Relaxed structures from a DFT study of interstitial H near the interface of amorphous SiO2 on amorphous InGaZnO4 (model 2)

They can include metastable forms and reference structures, such as a clean host or a free molecule. Learned potentials proposed many of the starting structures, and made any amorphous part.

A periodic cell (Ga40HIn40O300Si70Zn40, charge -1), relaxed in HSE06:
491
Lattice="11 11 0 -11 11 0 0 0 26.7144" pbc="T T T"
O 4.771 14.257 -0.002
In -2.667 5.714 0.053
O 3.485 9.022 0.06
O -7.475 9.072 0.135
In 0.022 9.073 0.081
O -4.039 12.431 0.139
In -2.658 16.736 0.061
In -0.035 20.064 0.09
Zn -1.972 12.181 0.215
Zn 5.597 11.045 0.317
Zn 8.983 12.199 0.276
O 7.035 12.492 0.343
O -3.773 14.924 0.533
Zn -0.267 3.541 0.622
O -3.784 3.966 0.554
Zn -0.269 14.543 0.62
O -4.289 6.901 0.742
O 6.697 6.892 0.728
O -4.172 9.473 0.898
O 6.733 9.486 0.851
O -1.247 10.582 0.983
O 9.739 10.587 0.992
Zn -5.118 11.131 0.951
Ga -8.461 10.534 1.111
Ga 2.594 10.54 1.086
Zn 2.678 7.572 1.2
Zn 2.66 18.581 1.228
O -1.21 7.899 1.347
O -1.276 18.907 1.355
Zn 2.359 2.57 1.747
O 3.964 6.263 1.712
Zn 2.373 13.576 1.726
O 3.963 17.283 1.722
O -1.423 2.464 1.839
O 1.495 9.191 1.8
O -6.77 11.034 1.8
O 4.249 10.986 1.785
O -1.483 13.428 1.76
O 1.456 20.185 1.818
O 1.029 4.091 2.027
O 1.009 15.086 2.031
O -1.932 5.368 2.065
O 1.641 11.872 2.147
O -1.949 16.363 2.065
In 8.402 9.322 2.221
O -9.361 11.863 2.169
In -2.485 9.259 2.265
Zn -0.284 6.59 2.355
Zn -0.408 11.768 2.412
Zn -0.317 17.621 2.365
Zn -0.436 0.745 2.451
In -3.112 3.442 2.575
In -5.265 6.668 2.595
In 5.723 6.679 2.592
In -3.091 14.456 2.595
O 1.503 6.857 2.955
O -7.466 14.357 2.984
O 3.494 14.355 3.023
O 1.48 17.852 2.955
In 2.842 5.271 3.195
In 2.843 16.281 3.198
O -3.535 7.666 3.447
O 7.445 7.669 3.44
Ga 4.614 10.299 3.423
O -4.383 13.042 3.39
Ga -6.443 10.286 3.482
O -2.064 10.835 3.536
O 8.939 10.847 3.533
O 6.633 13.108 3.506
O -4.239 5.102 3.645
Ga 1.682 8.617 3.623
O -4.239 16.092 3.644
Ga 1.637 19.607 3.644
O -7.468 8.782 3.735
In 0.049 3.607 3.777
Ga -2.502 6.002 3.806
O 3.573 8.787 3.754
O -4.646 10.219 3.77
O 6.39 10.208 3.83
In 0.088 14.631 3.817
Ga -2.523 17.027 3.801
Zn -6.181 13.421 4.036
Zn 4.808 13.414 4.04
Zn 1.943 11.832 4.231
O 0.178 12.66 4.228
O 0.169 1.653 4.261
Zn -9.084 11.838 4.279
O -1.846 4.091 4.389
O 4.443 6.272 4.424
O -0.939 6.746 4.423
Ga -3.625 11.682 4.411
Ga 7.383 11.695 4.426
O -1.837 15.071 4.378
O 4.439 17.279 4.428
O -0.948 17.733 4.429
O -7.139 11.644 4.515
O 3.886 11.631 4.506
O 0.942 10.024 4.606
O 0.925 21.021 4.63
O 1.531 4.651 5.075
Zn -4.119 8.697 5.109
Zn 6.895 8.704 5.13
Zn -0.889 11.138 5.127
O 1.533 15.674 5.097
Zn 10.087 11.096 5.155
Ga -5.263 16.164 5.328
Ga 5.744 16.159 5.326
Ga -7.282 7.731 5.464
Ga 3.733 7.739 5.46
O 1.8 7.799 5.553
O -2.376 12.351 5.644
O -6.431 14.677 5.606
O 4.571 14.687 5.617
O 1.788 18.796 5.554
O 8.637 12.342 5.672
O -5.971 9.027 5.976
O 5.046 9.015 6.017
Ga 2.765 3.647 6.133
In 0.263 6.355 6.085
O -4.362 6.736 6.142
O 6.647 6.732 6.139
O -2.711 9.581 6.115
O 8.337 9.573 6.112
Ga 2.772 14.65 6.136
In 0.252 17.358 6.104
O -4.837 11.982 6.261
O 6.174 11.975 6.296
O -8.638 12.835 6.299
O 2.356 12.845 6.275
In -1.982 3.254 6.383
O -3.945 4.239 6.411
Ga 1.105 9.499 6.45
In -1.983 14.253 6.38
O -3.947 15.234 6.404
In -6.69 11.082 6.528
In 4.327 11.062 6.511
Ga 1.102 20.499 6.475
O 0.003 10.992 6.906
O 0.007 21.988 6.934
O 3.961 6.693 7.04
O -1.446 5.327 7.098
O -1.445 16.32 7.096
O 3.949 17.714 7.053
Ga -3.26 5.804 7.32
O -8.296 9.897 7.279
O 2.696 9.909 7.271
Zn -3.146 11.392 7.275
Zn 7.858 11.397 7.298
Zn -4.846 13.708 7.271
Zn 6.155 13.709 7.273
Ga -3.258 16.799 7.319
Ga 0.883 1.515 7.41
O -0.145 3.028 7.398
O -0.128 8.351 7.44
Ga 0.89 12.512 7.392
O -0.146 14.023 7.389
Zn 5.558 7.742 7.512
Zn -5.442 7.758 7.496
O -0.12 19.344 7.46
Ga -1.946 8.847 7.571
Ga -1.94 19.844 7.587
O 2.805 4.138 7.895
O 2.804 15.136 7.9
O -2.953 13.285 8.13
O 8.05 13.294 8.141
O 1.05 6.116 8.163
O 1.05 17.112 8.178
O -2.785 7.409 8.346
O -2.781 18.4 8.348
Ga 2.952 5.971 8.363
Ga 2.952 16.966 8.371
Zn -0.084 4.556 8.589
O -6.593 11.625 8.606
O 4.406 11.625 8.601
Zn -0.073 15.542 8.593
O -2.625 10.127 8.786
O 8.37 10.121 8.797
Zn -7.681 13.525 8.874
Zn 3.324 13.517 8.868
O -5.598 14.084 9.009
O 5.403 14.086 9.013
O -3.828 5.282 9.069
O -5.578 8.747 9.068
O 5.414 8.731 9.086
O -9.363 12.478 9.094
O 1.636 12.478 9.079
O -3.827 16.274 9.066
Ga 0.643 7.83 9.215
In -7.451 9.712 9.182
In 3.545 9.714 9.169
Ga 0.645 18.826 9.235
O 2.552 7.753 9.549
O 2.553 18.756 9.566
Ga -2.399 2.713 9.815
O 4.147 5.766 9.817
Ga -2.31 6.205 9.82
Ga -2.4 13.71 9.805
O 4.144 16.765 9.825
Ga -2.311 17.2 9.822
Ga -5.36 15.67 9.915
Ga 5.641 15.672 9.918
O 0.486 9.581 10.041
Zn -1.173 10.587 10.019
Zn 9.822 10.586 10.034
O -1.52 4.407 10.139
O -1.518 15.402 10.131
O 0.479 20.576 10.064
O -1.054 1.518 10.209
O -0.694 7.094 10.234
O -1.052 12.52 10.198
O -0.696 18.088 10.245
In -3.954 8.993 10.276
In 7.036 8.989 10.293
In -5.712 12.367 10.402
In 5.287 12.365 10.398
Ga 0.68 1.996 10.543
Ga 0.683 12.998 10.53
O 1.037 3.787 10.922
O -7.297 13.645 10.855
O 3.697 13.639 10.853
O 1.041 14.79 10.912
Ga 3.67 7.08 11.138
O -7.533 10.557 11.069
O 3.466 10.555 11.06
O -3.645 13.17 11.101
O 7.353 13.171 11.108
Ga 3.664 18.08 11.148
O -3.148 7.16 11.179
O -3.148 18.154 11.181
O -4.907 10.653 11.289
O 6.09 10.656 11.295
O -2.285 9.754 11.524
O 8.709 9.751 11.536
Ga 2.742 3.894 11.69
In 1.55 10.101 11.739
Ga 2.747 14.898 11.685
O -5.078 15.762 11.745
O 5.92 15.765 11.747
In -9.448 10.104 11.755
Zn -0.437 4.676 11.919
O -5.742 7.862 11.896
O 5.26 7.862 11.9
Zn -0.428 15.684 11.911
O 0.912 1.094 12.12
O 0.912 12.092 12.106
In -1.366 7.96 12.243
In -1.367 18.959 12.248
O 2.984 5.669 12.251
O 2.67 8.252 12.279
O 2.977 16.672 12.255
O 2.673 19.257 12.297
In -3.374 11.417 12.423
In 7.621 11.42 12.431
In 4.367 9.641 12.748
Zn -4.087 14.4 12.675
Zn 6.907 14.401 12.68
O -0.259 6.314 12.838
In -4.337 6.439 12.768
In -6.628 9.639 12.752
O -0.255 17.316 12.844
In -4.337 17.435 12.769
Zn 1.437 7.031 13.167
Zn 1.431 18.048 13.194
O 0.278 9.065 13.292
O 0.282 20.059 13.315
O 2.625 3.408 13.463
O -4.806 12.83 13.488
O 6.19 12.831 13.495
O 2.627 14.411 13.459
O -0.669 3.447 13.628
O -2.933 4.72 13.572
O -0.669 14.453 13.614
O -2.934 15.722 13.571
O -2.859 7.582 13.835
O -8.581 10.48 13.809
O 2.42 10.474 13.796
O -2.861 18.582 13.836
In 0.96 2.113 13.892
O -2.065 11.658 13.885
O 8.939 11.662 13.885
In 0.957 13.116 13.873
O -5.434 10.475 14.178
O 5.559 10.475 14.177
In 3.471 5.085 14.269
In 3.461 16.092 14.272
O -5.725 6.215 14.426
O 5.278 6.212 14.427
Si 1.115 9.846 14.476
Si 1.118 20.85 14.494
Si -1.836 4.069 14.598
Si -1.829 15.077 14.591
Si -5.39 11.983 14.749
Si 5.601 11.982 14.751
O -10.854 11.054 15.018
O 0.149 11.051 15.007
O 2.159 6.492 15.06
O 2.163 17.502 15.088
Si -1.487 10.94 15.17
Si 9.509 10.945 15.173
O -6.833 12.549 15.232
O 4.155 12.547 15.227
Si -2.846 8.078 15.373
O -2.005 9.44 15.385
O 8.989 9.445 15.384
Si -2.85 19.082 15.371
O -2.696 2.993 15.457
O -2.678 13.997 15.456
O -6.979 8.225 15.632
O 4.011 8.22 15.621
O 1.645 2.45 15.737
Si -5.707 7.228 15.723
Si 5.29 7.232 15.719
O 1.421 8.896 15.74
O 1.63 13.463 15.719
O -1.147 4.975 15.777
O -4.41 8.146 15.813
O 6.584 8.154 15.809
O -1.137 15.989 15.763
O 1.431 19.908 15.763
Si 2.503 7.749 16.035
O -4.406 12.126 16.042
O 6.581 12.122 16.048
Si -7.83 13.416 16.136
Si 3.155 13.42 16.12
Si 2.515 18.763 16.061
O 3.872 3.992 16.163
O 3.866 14.991 16.159
O -2.188 7.167 16.512
O -1.83 11.743 16.52
O 9.162 11.745 16.523
Si -3.022 12.824 16.502
Si 7.965 12.822 16.507
O -2.193 18.172 16.51
O -5.911 6.212 16.967
O 5.09 6.222 16.967
Si -1.614 5.791 17.099
Si -1.598 16.802 17.088
Si 4.659 4.74 17.43
Si 4.65 15.733 17.432
O 2.517 7.459 17.606
O 2.545 18.498 17.637
O -7.812 12.956 17.67
O 3.151 12.958 17.652
O -5.062 14.893 17.826
O 5.921 14.881 17.844
O -2.745 5.009 17.947
O -2.717 16.011 17.942
O -3.052 13.379 18.016
O 7.938 13.376 18.021
O -0.434 17.18 18.146
O -0.455 6.158 18.163
O -10.218 11.778 18.408
O 0.725 11.789 18.385
Si -3.616 3.791 18.537
Si -3.601 14.799 18.522
O 3.664 4.813 18.669
O 3.649 15.808 18.667
Si -8.949 12.761 18.792
Si 1.999 12.77 18.761
Si 2.566 7.897 19.16
O -1.149 9.775 19.245
Si 2.594 18.889 19.204
O -1.095 20.77 19.24
O 1.431 3.167 19.284
O 1.386 14.178 19.255
O 2.974 9.441 19.36
O -7.99 9.424 19.458
Si -0.151 11.044 19.543
Si 10.886 11.045 19.557
Si -0.144 6.533 19.714
Si -0.137 17.534 19.706
O 1.132 7.51 19.766
O 1.155 18.49 19.791
O 2.88 12.065 19.919
O 3.649 7.045 19.983
O -8.067 12.053 19.953
O 3.676 18.017 20.007
O -3.677 3.822 20.141
O -3.673 14.838 20.126
Si 3.804 5.459 20.155
Si 3.793 16.425 20.166
O -1.047 1.128 20.336
O -1.3 7.425 20.432
Si 2.564 10.579 20.449
O -1.06 12.127 20.352
O -1.291 18.428 20.42
O 0.132 5.132 20.498
Si -8.412 10.583 20.518
O 0.1 16.125 20.486
Si -1.699 8.986 20.597
O -10.008 10.502 20.62
O 0.969 10.475 20.575
Si -1.682 19.99 20.583
Si 1.273 3.986 20.671
Si 1.239 14.979 20.654
O 5.257 5.264 20.751
O 5.224 16.176 20.788
O 7.731 9.05 20.934
O 2.658 4.754 21.035
O -3.285 9.047 20.969
O 2.62 15.745 21.025
Si -4.515 15.445 21.371
Si 6.487 15.409 21.406
O 1.007 2.872 21.808
O -1.155 9.971 21.822
O 9.85 9.978 21.81
Si -1.58 11.58 21.795
Si 9.412 11.584 21.773
O 0.98 13.861 21.786
O 3.235 10.431 21.867
O -3.199 11.529 21.902
O 7.795 11.527 21.864
O -7.774 10.458 21.964
O -3.643 5.48 22.21
Si -3.727 10.006 22.232
Si 7.27 10.003 22.198
O -3.634 16.459 22.225
O 5.686 9.849 22.272
O -5.317 9.879 22.326
O 5.931 14.225 22.335
O -5.146 14.256 22.255
O -0.953 1.512 22.921
Si 4.407 10.557 22.947
O -0.938 12.503 22.944
Si -6.576 10.605 23.013
Si 0.459 2.262 23.193
Si 0.472 13.272 23.194
O 4.845 12.069 23.276
O -1.396 4.977 23.394
O -2.179 7.392 23.367
O -6.125 12.108 23.364
O -1.373 16 23.395
O -2.197 18.399 23.361
Si -2.751 5.873 23.497
Si -2.74 16.874 23.504
Si -5.703 13.633 23.616
O -3.123 9.721 23.715
O 7.872 9.73 23.685
Si 5.32 13.553 23.659
O -9.633 12.218 24.048
O 1.401 12.245 24.046
O 0.44 3.472 24.239
O 3.83 9.763 24.204
O 3.977 14.315 24.209
O -7.058 14.356 24.185
O 0.463 14.499 24.222
O 0.92 5.986 24.284
O 0.94 17.018 24.286
Si -2.111 8.642 24.395
O -7.085 9.919 24.367
Si -2.135 19.652 24.387
Si -0.249 4.889 24.501
Si -0.225 15.912 24.501
O 3.22 7.273 24.784
O 6.449 13.699 24.821
O -4.553 13.813 24.751
O 3.216 18.371 24.795
O -3.482 5.62 24.88
O -0.681 9.143 24.861
O -3.463 16.609 24.89
O -0.701 20.141 24.86
Si 3.989 8.614 25.307
Si 2.04 6.353 25.393
O 5.57 8.278 25.416
Si -6.993 8.668 25.373
Si 2.063 17.39 25.39
O -5.412 8.329 25.467
Si 1.192 1.278 25.677
Si 3.453 3.514 25.715
Si 1.228 12.304 25.674
Si 3.493 14.538 25.732
O -2.833 8.147 25.789
O 8.141 8.158 25.778
H 4.779 11.48 25.784
O 2.729 4.934 25.921
O 2.783 15.983 25.884
O -0.807 4.911 26.04
O -0.79 15.929 26.04
O -0.211 1.853 26.225
O -0.198 12.867 26.193
O -9.479 10.819 26.278
O 1.536 10.844 26.278
O -8.615 13.353 26.257
O 2.378 13.414 26.275
Si 6.358 13.85 26.444
Si -4.647 13.888 26.372
Si 6.713 8.236 26.529
O 1.296 7.133 26.59
Si -4.247 8.241 26.55
O 1.311 18.159 26.592
O -6.247 14.173 26.663
